Relaxed structures: Pm-3m RuAl(100) on Im-3m Fe(100)

1 cell of RuAl(100) on 1 of Fe(100), with [001] along [001]; the film is strained by −4.2% and −4.2% in the plane and +4.6% along its normal. The learned potential PET-MAD placed the film on the substrate, for up to three pairs of terminations. DFT then relaxed up to 6 Å on each side of the interface, with the rest of the substrate held and the rest of the film rigid, and the same atoms of each slab alone.

The interface (4 Al, 9 Fe and 4 Ru atoms), relaxed in r2SCAN+rVV10:
17
Lattice="2.855 0 0 0 2.855 0 0 0 38.4" pbc="T T F"
Fe 0 0 7.414
Fe 1.427 1.427 8.842
Fe 0 0 10.269
Fe 1.427 1.427 11.697
Fe 0 0 13.124
Fe 1.426 1.427 14.55
Fe 2.852 2.855 15.974
Fe 1.423 1.427 17.383
Fe 2.849 2.855 18.828
Ru 1.42 1.427 20.331
Al 2.846 2.855 21.911
Ru 1.418 1.427 23.45
Al 2.845 2.855 25.009
Ru 1.417 1.427 26.565
Al 2.845 2.854 28.087
Ru 1.418 1.427 29.643
Al 2.846 0.002 31.034

The strained slab of Pm-3m RuAl(100) alone (4 Al and 4 Ru atoms), relaxed in r2SCAN+rVV10:
8
Lattice="2.855 0 0 0 2.855 0 0 0 24" pbc="T T F"
Ru 1.423 1.428 6.704
Al 2.85 0 8.191
Ru 1.423 1.428 9.734
Al 2.85 0 11.287
Ru 1.422 1.428 12.823
Al 2.85 0 14.345
Ru 1.423 1.427 15.902
Al 2.851 0.003 17.292
